Relaxed point defects in HgZn3S4 (Pmn21)

Each is one defect in a periodic cell, named by the atoms that it adds and removes. Nearby atoms may have rearranged, and its site needn't be the most stable one. Unless it was free, the lattice is the bulk crystal's, which may come from another functional.

Au in place of one Hg atom (AuHg7S32Zn24, charge +3), loosely relaxed in r2SCAN:
64
Lattice="7.7884 6.7392 -6.4004 7.7884 -6.7392 -6.4004 -7.7884 6.7392 -6.4004" pbc="T T T"
S 6.001 4.441 -16.916
S 9.631 4.454 -16.918
Hg 3.961 5.643 -16.02
Zn 7.814 5.486 -15.896
S 5.71 2.331 -13.729
S 9.965 2.327 -13.74
S 2.094 9.005 -13.719
S 7.801 5.39 -13.615
S 3.938 5.668 -13.479
Zn 3.952 7.931 -12.851
Zn 2.014 11.143 -12.851
Zn 11.651 1.109 -12.754
Hg 7.873 1.165 -12.824
Zn 5.828 4.456 -12.778
Zn 9.785 4.456 -12.814
Hg 0.024 7.885 -12.78
Zn 4.331 0.922 -12.659
Zn 1.943 5.008 -12.648
Au 0.04 0.134 -12.129
S 5.98 -2.267 -10.526
S 9.659 -2.244 -10.522
S 3.935 1.299 -10.476
S 11.725 1.303 -10.479
S 5.969 4.433 -10.481
S 9.663 4.419 -10.502
S -1.794 4.458 -10.506
S 1.877 4.477 -10.463
S 3.905 8.056 -10.526
S 7.822 1.104 -10.281
S 0.02 7.824 -10.251
S 0.038 1.093 -10.034
Zn 7.831 5.588 -9.758
Zn 7.807 -1.134 -9.676
Zn -1.905 9.014 -9.663
Zn 1.955 9.007 -9.671
Hg 3.911 -1.123 -9.586
Zn -1.961 2.33 -9.63
Zn 2.022 2.316 -9.636
Zn 5.905 2.276 -9.633
Zn 9.75 2.265 -9.644
Zn 0.019 5.586 -9.596
Hg 3.973 5.701 -9.573
S 5.785 -4.35 -7.367
S 7.823 5.306 -7.408
S 7.799 -1.314 -7.337
S -2.029 2.331 -7.312
S 5.759 2.269 -7.313
S 2.098 2.355 -7.3
S 0.024 5.495 -7.285
S 3.878 -1.051 -7.064
S -3.874 5.618 -7.087
S 3.957 5.664 -7.046
S 7.724 -4.542 -6.766
Hg 0.022 1.089 -6.505
Zn 5.836 4.411 -6.46
Zn -1.897 4.476 -6.455
Zn 1.974 4.535 -6.469
Zn 5.807 -2.106 -6.385
Zn 3.916 1.187 -6.446
S 3.929 1.295 -4.097
S -0.007 1.092 -3.894
Zn 1.912 2.271 -3.807
Zn -1.932 2.297 -3.386
Hg 3.914 -1.112 -3.237

Au in place of one Hg atom (AuHg7S32Zn24, charge +2, atomic moments summing to 0.7 μB), relaxed in r2SCAN:
64
Lattice="7.7884 6.7392 -6.4004 7.7884 -6.7392 -6.4004 -7.7884 6.7392 -6.4004" pbc="T T T"
S 9.653 4.346 -16.799
S 5.92 4.352 -16.807
Zn 7.786 5.385 -15.912
S 2.272 2.395 -13.802
S 5.73 2.248 -13.685
S 9.842 2.242 -13.679
S 2.012 9.085 -13.699
S 7.787 5.371 -13.611
S 3.908 5.681 -13.444
Zn 5.781 4.402 -12.853
Zn 9.792 4.397 -12.855
Zn 1.973 4.517 -12.851
Zn 3.883 7.926 -12.878
Zn 3.917 1.106 -12.787
Hg 7.78 1.072 -12.756
Zn 11.653 1.105 -12.778
Hg 0.005 7.792 -12.739
Zn 2.359 11.037 -12.597
S 0.055 0.105 -12.123
S 5.959 -2.324 -10.558
S 9.611 -2.321 -10.558
S 11.652 1.246 -10.481
S 3.922 1.251 -10.487
S -1.817 4.367 -10.538
S 1.814 4.371 -10.537
S 5.916 4.392 -10.506
S 9.66 4.393 -10.507
S 3.866 7.995 -10.546
Zn 7.788 5.611 -10.264
S 0.014 0.926 -10.234
S 7.788 1.054 -10.224
S -0.001 7.765 -10.233
Zn -2.002 2.228 -9.688
Zn 2.007 2.237 -9.672
Zn -0.004 5.512 -9.65
Hg 3.843 5.623 -9.658
Zn 7.784 -1.209 -9.65
Hg 3.958 -1.125 -9.558
Hg 11.611 -1.134 -9.553
Zn 5.868 2.234 -9.636
Zn 9.708 2.237 -9.635
Zn -1.943 8.909 -9.598
Zn 1.943 8.903 -9.59
S 5.522 -4.356 -7.391
S -2.056 2.292 -7.359
S 7.786 -1.299 -7.317
S 2.06 2.296 -7.346
S 5.777 2.335 -7.3
S 0 5.445 -7.33
Au 7.792 -4.683 -7.135
S -3.853 5.637 -7.095
S 3.855 5.64 -7.097
S 3.877 -1.065 -7.046
Zn 5.812 -2.227 -6.453
Hg 0.001 1.095 -6.476
Zn 3.906 1.178 -6.476
Zn -1.901 4.453 -6.484
Zn 1.904 4.461 -6.483
Zn 5.418 4.284 -6.203
S 3.922 1.252 -4.146
S -0.001 1.115 -3.879
Hg 3.944 -1.118 -3.254
Zn -2.019 2.273 -3.317
Zn 2.016 2.272 -3.327

Au in place of one Hg atom (AuHg19S80Zn60, charge +1, atomic moments summing to 1.5 μB), relaxed in r2SCAN:
160
Lattice="-15.5769 0 0 -7.7884 -6.7392 12.8008 -7.7884 13.4784 6.4004" pbc="T T T"
S -11.686 1.291 2.315
S -3.882 1.293 2.311
S -17.408 4.42 2.302
S -13.747 4.419 2.307
S -9.618 4.43 2.305
S -5.959 4.43 2.305
S -15.561 1.087 2.53
S -7.786 1.091 2.556
Zn -15.573 -1.16 3.189
Zn -7.787 -1.168 3.177
Hg -11.675 -1.114 3.218
Hg -3.899 -1.112 3.215
Zn -17.507 2.257 3.169
Zn -13.63 2.26 3.183
Zn -9.732 2.27 3.174
Zn -5.839 2.269 3.171
Zn -15.578 5.56 3.181
Hg -11.681 5.631 3.217
Zn -7.789 5.572 3.182
Hg -3.895 5.629 3.215
S -15.577 -1.284 5.518
S -7.788 -1.289 5.513
S -17.64 2.315 5.502
S -13.51 2.318 5.512
S -9.854 2.317 5.505
S -5.723 2.317 5.504
S -15.577 5.447 5.513
S -7.788 5.45 5.516
S -21.324 9.09 5.506
S -17.643 9.055 5.502
S -13.511 9.056 5.502
S -9.828 9.091 5.506
S -19.474 -1.084 5.763
S -11.681 -1.083 5.764
S -19.478 5.675 5.763
S -11.676 5.676 5.765
Zn -17.529 -2.261 6.37
Zn -13.625 -2.261 6.37
Zn -9.738 -2.266 6.364
Zn -5.84 -2.268 6.366
Hg -15.575 1.117 6.424
Hg -7.789 1.112 6.411
Zn -19.47 1.174 6.375
Zn -11.681 1.174 6.379
Zn -17.53 4.483 6.368
Zn -13.62 4.485 6.371
Zn -9.741 4.481 6.372
Zn -5.836 4.481 6.371
Hg -15.576 7.847 6.412
Hg -7.789 7.837 6.42
Zn -19.484 7.94 6.379
Zn -11.669 7.941 6.378
Zn -17.524 11.216 6.37
Zn -13.627 11.217 6.368
Zn -21.424 11.255 6.377
Zn -9.726 11.256 6.376
S -17.405 -2.315 8.705
S -13.749 -2.314 8.705
S -9.62 -2.319 8.702
S -5.958 -2.321 8.709
S -19.472 1.293 8.71
S -11.681 1.291 8.713
S -21.538 4.427 8.705
S -17.411 4.422 8.703
S -13.743 4.422 8.705
S -9.616 4.426 8.706
S -19.478 8.036 8.712
S -11.672 8.036 8.712
S -21.538 11.176 8.707
S -17.404 11.165 8.704
S -13.748 11.165 8.703
S -9.61 11.178 8.707
S -15.577 1.08 8.969
S -7.789 1.078 8.961
S -23.364 7.827 8.966
S -15.576 7.817 8.959
Zn -21.443 -4.49 9.56
Zn -17.528 -4.479 9.564
Zn -13.628 -4.478 9.564
Zn -9.723 -4.485 9.554
Zn -15.577 -1.177 9.582
Zn -7.791 -1.177 9.572
Hg -19.467 -1.1 9.6
Hg -11.685 -1.104 9.602
Zn -21.424 2.261 9.567
Zn -17.522 2.259 9.571
Zn -13.632 2.258 9.571
Zn -9.731 2.261 9.567
Zn -23.366 5.569 9.581
Hg -19.472 5.632 9.608
Zn -15.577 5.558 9.572
Hg -11.682 5.633 9.608
Zn -21.425 9.009 9.575
Zn -17.521 8.998 9.563
Zn -13.631 8.997 9.561
Zn -9.727 9.011 9.575
S -21.407 -4.497 11.915
S -9.763 -4.48 11.897
S -17.68 -4.433 11.905
S -13.482 -4.431 11.905
S -23.367 -1.297 11.91
S -15.578 -1.308 11.918
S -21.302 2.305 11.901
S -17.647 2.294 11.906
S -13.509 2.296 11.907
S -9.853 2.304 11.901
S -23.365 5.445 11.914
S -15.577 5.428 11.905
S -25.429 9.052 11.91
S -21.302 9.054 11.909
S -17.645 9.05 11.898
S -13.511 9.05 11.898
S -19.497 -1.115 12.158
S -11.661 -1.109 12.159
S -19.471 5.651 12.157
S -11.682 5.652 12.159
Zn -19.51 -5.578 12.79
Hg -15.578 -5.628 12.809
Zn -11.646 -5.573 12.783
Zn -21.443 -2.296 12.778
Zn -17.537 -2.267 12.774
Zn -13.618 -2.266 12.773
Zn -9.716 -2.296 12.771
Hg -23.365 1.112 12.814
Hg -15.579 1.102 12.815
Zn -19.481 1.159 12.781
Zn -11.675 1.162 12.78
Zn -25.315 4.471 12.764
Zn -21.414 4.471 12.764
Zn -17.53 4.465 12.764
Zn -13.623 4.468 12.764
Hg -23.364 7.845 12.814
Hg -15.579 7.838 12.774
Zn -19.471 7.909 12.773
Zn -11.685 7.91 12.774
Au -23.383 -5.624 12.891
S -19.464 1.291 15.115
S -11.69 1.29 15.114
S -25.191 4.418 15.101
S -21.54 4.418 15.101
S -17.402 4.434 15.103
S -13.752 4.431 15.104
S -27.27 8.03 15.117
S -19.467 8.029 15.111
S -15.581 7.817 15.328
S -23.366 1.075 15.36
S -15.578 1.086 15.363
S -23.366 7.825 15.368
Zn -25.31 2.253 15.967
Zn -21.421 2.253 15.967
Zn -17.516 2.274 15.97
Zn -13.639 2.271 15.97
Hg -27.251 5.62 15.998
Zn -23.366 5.563 15.976
Hg -19.48 5.623 15.997
Zn -15.578 5.576 15.981
S -23.365 5.455 18.311
S -15.57 5.557 18.319
S -27.261 5.657 18.554
S -19.466 5.66 18.553

Au in place of one Hg atom (AuHg19S80Zn60, charge -1), relaxed in r2SCAN:
160
Lattice="-15.5769 0 0 -7.7884 -6.7392 12.8008 -7.7884 13.4784 6.4004" pbc="T T T"
S -11.685 1.303 2.303
S -3.891 1.303 2.303
S -17.406 4.419 2.296
S -13.749 4.419 2.295
S -9.619 4.426 2.303
S -5.959 4.426 2.303
S -15.577 1.083 2.574
S -7.788 1.082 2.561
Zn -17.491 2.245 3.15
Zn -13.662 2.245 3.149
Zn -7.789 -1.173 3.174
Zn -15.577 -1.142 3.172
Hg -11.706 -1.092 3.189
Hg -3.873 -1.093 3.189
Zn -9.739 2.255 3.161
Zn -5.837 2.256 3.16
Zn -15.578 5.547 3.164
Hg -11.701 5.618 3.202
Zn -7.789 5.568 3.176
Hg -3.876 5.619 3.201
S -15.577 -1.3 5.519
S -7.789 -1.295 5.508
S -17.647 2.316 5.503
S -13.508 2.316 5.503
S -9.854 2.312 5.502
S -5.724 2.312 5.501
S -15.577 5.444 5.507
S -7.789 5.452 5.513
S -21.299 9.066 5.507
S -17.642 9.054 5.504
S -13.513 9.054 5.503
S -9.855 9.067 5.507
S -19.471 -1.084 5.752
S -11.683 -1.084 5.752
S -19.471 5.661 5.759
S -11.683 5.661 5.76
Zn -17.528 -2.261 6.371
Zn -13.626 -2.262 6.37
Zn -9.742 -2.265 6.367
Zn -5.835 -2.265 6.366
Hg -15.577 1.11 6.389
Hg -7.789 1.107 6.41
Zn -19.467 1.173 6.374
Zn -11.687 1.173 6.374
Zn -17.53 4.473 6.363
Zn -13.624 4.473 6.363
Zn -9.741 4.477 6.364
Zn -5.836 4.477 6.364
Hg -15.577 7.846 6.407
Zn -19.478 7.922 6.372
Zn -11.675 7.923 6.371
Hg -7.789 7.867 6.405
Zn -17.535 11.223 6.369
Zn -13.619 11.223 6.368
Zn -21.462 11.257 6.352
Zn -9.691 11.259 6.353
S -17.411 -2.314 8.708
S -13.743 -2.314 8.708
S -9.619 -2.317 8.698
S -5.96 -2.317 8.697
S -19.471 1.286 8.711
S -11.682 1.286 8.711
S -21.536 4.422 8.702
S -17.407 4.426 8.703
S -13.747 4.425 8.702
S -9.618 4.423 8.703
S -19.473 8.037 8.709
S -11.679 8.037 8.709
S -21.546 11.168 8.698
S -17.412 11.17 8.705
S -13.743 11.17 8.705
S -9.608 11.169 8.699
S -15.576 1.081 8.954
S -7.788 1.08 8.962
S -23.365 7.825 8.962
S -15.577 7.824 8.958
Zn -21.425 -4.473 9.619
Zn -17.528 -4.48 9.576
Zn -13.624 -4.48 9.576
Zn -9.727 -4.474 9.621
Zn -15.577 -1.176 9.577
Zn -7.789 -1.184 9.582
Hg -19.483 -1.119 9.625
Hg -11.672 -1.119 9.625
Zn -21.42 2.256 9.571
Zn -17.519 2.258 9.567
Zn -13.633 2.258 9.566
Zn -9.733 2.256 9.572
Zn -23.365 5.568 9.577
Hg -19.47 5.636 9.611
Zn -15.577 5.567 9.575
Hg -11.684 5.636 9.611
Zn -21.424 9.021 9.567
Zn -17.521 9.009 9.567
Zn -13.632 9.008 9.566
Zn -9.728 9.021 9.567
S -21.368 -4.461 11.916
S -9.785 -4.461 11.918
S -17.652 -4.434 11.908
S -13.501 -4.434 11.907
S -23.366 -1.3 11.909
S -15.577 -1.297 11.912
S -21.303 2.311 11.908
S -17.641 2.311 11.902
S -13.514 2.311 11.901
S -9.852 2.311 11.908
S -23.366 5.448 11.913
S -15.577 5.45 11.905
S -25.432 9.052 11.904
S -21.299 9.052 11.904
S -17.638 9.05 11.898
S -13.517 9.05 11.898
S -19.478 -1.088 12.17
S -11.677 -1.088 12.17
S -19.471 5.656 12.16
S -11.684 5.656 12.16
Zn -21.423 -2.326 12.748
Zn -9.731 -2.326 12.749
Hg -15.577 -5.62 12.806
Zn -19.533 -5.542 12.757
Zn -11.62 -5.542 12.757
Zn -17.535 -2.271 12.764
Zn -13.619 -2.271 12.764
Hg -23.366 1.08 12.811
Hg -15.577 1.102 12.816
Zn -19.471 1.166 12.779
Zn -11.684 1.166 12.779
Zn -25.318 4.474 12.773
Zn -21.413 4.474 12.773
Zn -17.524 4.476 12.77
Zn -13.63 4.475 12.769
Hg -15.578 7.849 12.849
Hg -23.365 7.853 12.818
Zn -19.466 7.916 12.782
Zn -11.688 7.916 12.781
Au -23.362 -5.675 12.954
S -19.467 1.292 15.115
S -11.685 1.293 15.114
S -25.201 4.428 15.108
S -21.531 4.427 15.108
S -17.406 4.432 15.099
S -13.748 4.431 15.098
S -27.263 8.034 15.11
S -19.466 8.034 15.11
S -23.365 1.078 15.366
S -15.576 1.089 15.367
S -23.365 7.821 15.366
S -15.576 7.825 15.367
Zn -25.309 2.26 15.969
Zn -21.421 2.259 15.968
Zn -17.52 2.279 15.977
Zn -13.632 2.279 15.976
Hg -27.271 5.639 16.034
Zn -23.366 5.563 15.983
Hg -19.461 5.639 16.034
Zn -15.577 5.571 16.012
S -23.366 5.446 18.316
S -15.576 5.503 18.311
S -27.262 5.659 18.572
S -19.469 5.659 18.572

Au in place of one Hg atom (AuHg19S80Zn60, atomic moments summing to 0.8 μB), relaxed in r2SCAN:
160
Lattice="-15.5769 0 0 -7.7884 -6.7392 12.8008 -7.7884 13.4784 6.4004" pbc="T T T"
S -11.697 1.295 2.316
S -3.871 1.291 2.306
S -17.398 4.423 2.299
S -13.749 4.433 2.305
S -9.622 4.424 2.306
S -5.955 4.424 2.304
S -15.549 1.069 2.537
S -7.785 1.089 2.551
Zn -15.576 -1.16 3.183
Zn -7.788 -1.169 3.174
Hg -11.699 -1.113 3.205
Hg -3.878 -1.115 3.203
Zn -17.483 2.253 3.154
Zn -13.651 2.27 3.174
Zn -9.739 2.257 3.166
Zn -5.83 2.257 3.163
Zn -15.576 5.573 3.178
Hg -11.688 5.628 3.215
Zn -7.789 5.558 3.181
Hg -3.884 5.623 3.212
S -15.578 -1.296 5.523
S -7.788 -1.287 5.508
S -17.634 2.313 5.496
S -13.512 2.318 5.511
S -9.856 2.311 5.502
S -5.719 2.31 5.5
S -7.789 5.442 5.516
S -15.576 5.452 5.514
S -9.854 9.044 5.504
S -21.312 9.062 5.506
S -17.645 9.058 5.507
S -13.512 9.056 5.507
S -19.47 -1.084 5.758
S -11.684 -1.084 5.759
S -19.471 5.662 5.763
S -11.684 5.656 5.765
Zn -17.528 -2.265 6.37
Zn -13.626 -2.264 6.369
Zn -9.739 -2.261 6.363
Zn -5.838 -2.262 6.364
Hg -15.573 1.107 6.411
Hg -7.788 1.114 6.409
Zn -19.462 1.173 6.371
Zn -11.685 1.172 6.376
Zn -17.527 4.476 6.366
Zn -13.626 4.478 6.372
Zn -9.741 4.475 6.369
Zn -5.835 4.475 6.367
Hg -7.791 7.847 6.414
Zn -19.481 7.925 6.377
Hg -15.578 7.853 6.412
Zn -11.682 7.914 6.378
Zn -21.47 11.234 6.369
Zn -17.54 11.224 6.373
Zn -13.623 11.22 6.371
Zn -9.711 11.21 6.369
S -17.409 -2.316 8.708
S -13.745 -2.317 8.707
S -9.614 -2.309 8.698
S -5.963 -2.307 8.701
S -19.469 1.293 8.708
S -11.681 1.292 8.712
S -21.536 4.426 8.704
S -17.407 4.421 8.703
S -13.747 4.422 8.707
S -9.619 4.427 8.705
S -19.473 8.031 8.713
S -11.68 8.031 8.713
S -21.545 11.157 8.708
S -17.41 11.169 8.708
S -13.745 11.168 8.707
S -9.608 11.157 8.709
S -15.576 1.075 8.965
S -7.787 1.091 8.959
S -23.366 7.82 8.965
S -15.577 7.821 8.961
Zn -9.709 -4.48 9.547
Zn -21.45 -4.468 9.582
Zn -17.535 -4.479 9.571
Zn -13.62 -4.48 9.568
Zn -15.577 -1.183 9.58
Zn -7.789 -1.163 9.575
Hg -19.473 -1.106 9.607
Hg -11.681 -1.107 9.605
Zn -21.418 2.263 9.569
Zn -17.517 2.257 9.569
Zn -13.634 2.257 9.569
Zn -9.732 2.264 9.57
Zn -23.365 5.566 9.581
Hg -19.469 5.631 9.611
Zn -15.578 5.563 9.575
Hg -11.685 5.633 9.612
Zn -21.424 9.002 9.575
Zn -17.521 9.002 9.567
Zn -13.631 9.001 9.566
Zn -9.73 9.003 9.578
S -9.745 -4.458 11.885
S -21.41 -4.429 11.925
S -17.688 -4.437 11.911
S -13.464 -4.439 11.908
S -23.361 -1.272 11.909
S -15.573 -1.315 11.916
S -21.298 2.314 11.903
S -17.641 2.301 11.903
S -13.512 2.298 11.905
S -9.855 2.314 11.903
S -23.366 5.446 11.916
S -15.577 5.438 11.906
S -25.435 9.046 11.915
S -21.299 9.048 11.911
S -17.64 9.053 11.901
S -13.515 9.054 11.9
S -19.477 -1.089 12.159
S -11.661 -1.102 12.16
S -19.468 5.653 12.159
S -11.688 5.654 12.163
Zn -19.545 -5.573 12.786
Hg -15.577 -5.619 12.8
Zn -11.61 -5.585 12.775
Zn -21.428 -2.261 12.772
Zn -17.537 -2.27 12.773
Zn -13.61 -2.272 12.772
Zn -9.706 -2.286 12.763
Hg -23.365 1.122 12.818
Hg -15.579 1.095 12.813
Zn -19.473 1.169 12.78
Zn -11.676 1.163 12.779
Zn -25.319 4.477 12.77
Zn -21.412 4.476 12.77
Zn -17.526 4.468 12.767
Zn -13.63 4.467 12.771
Hg -23.365 7.85 12.817
Hg -15.576 7.843 12.806
Zn -19.465 7.91 12.777
Zn -11.694 7.913 12.785
Au -23.379 -5.583 12.876
S -19.472 1.289 15.113
S -11.683 1.287 15.114
S -25.198 4.431 15.106
S -21.536 4.429 15.105
S -17.404 4.417 15.099
S -13.759 4.423 15.106
S -27.28 8.035 15.126
S -19.461 8.027 15.113
S -15.573 7.808 15.344
S -23.365 1.091 15.365
S -15.577 1.075 15.361
S -23.367 7.83 15.372
Zn -25.312 2.265 15.973
Zn -21.418 2.265 15.973
Zn -17.519 2.258 15.972
Zn -13.637 2.262 15.972
Hg -27.27 5.622 16.016
Zn -23.366 5.568 15.981
Hg -19.462 5.619 16.013
Zn -15.587 5.554 16.019
S -23.369 5.453 18.316
S -15.603 5.512 18.336
S -19.459 5.644 18.561
S -27.286 5.653 18.565
